Relaxed point defects in Pd13Na3Si2 (P4/mmm)

Each is one defect in a periodic cell, named by the atoms that it adds and removes. Nearby atoms may have rearranged, and its site needn't be the most stable one. Unless it was free, the lattice is the bulk crystal's, which may come from another functional.

One interstitial H atom (HNa6Pd26Si4, net moment 2 μB), relaxed in r2SCAN with the lattice free:
37
Lattice="-3.9691 -3.9691 0 -3.9691 0 17.9417 0 0 -35.8834" pbc="T T T"
Na -2.02 -2 -33.883
Pd -0.035 -0.016 -33.908
Si -0.035 -0.016 -30.428
Na -2.02 -2 -26.953
Pd -0.035 -0.016 -26.947
Pd -4.004 -1.997 -24.887
Pd -2.023 -0.016 -24.887
Si -0.035 -0.016 -23.491
Pd -4.004 -2.004 -22.087
Pd -2.016 -0.016 -22.087
Na -2.02 -2 -20.024
Pd -0.035 -0.016 -20.003
Pd -4.004 -1.977 -17.982
Pd -2.043 -0.016 -17.982
H -0.035 -0.016 -17.982
Pd -0.035 -0.016 -15.961
Na -2.02 -2 -15.941
Pd -4.004 -2.004 -13.877
Pd -2.016 -0.016 -13.877
Si -0.035 -0.016 -12.474
Pd -4.004 -1.997 -11.077
Pd -2.023 -0.016 -11.077
Na -2.02 -2 -9.012
Pd -0.035 -0.016 -9.017
Pd -4.004 -2.003 -6.946
Pd -2.016 -0.016 -6.946
Si -0.035 -0.016 -5.537
Pd -4.004 -1.996 -4.146
Pd -2.023 -0.016 -4.146
Na -2.02 -2 -2.082
Pd -0.035 -0.016 -2.057
Pd -4.004 -2.023 -0.041
Pd -1.997 -0.016 -0.041
Pd -4.004 -1.996 4.064
Pd -2.023 -0.016 4.064
Pd -4.004 -2.003 6.864
Pd -2.016 -0.016 6.864
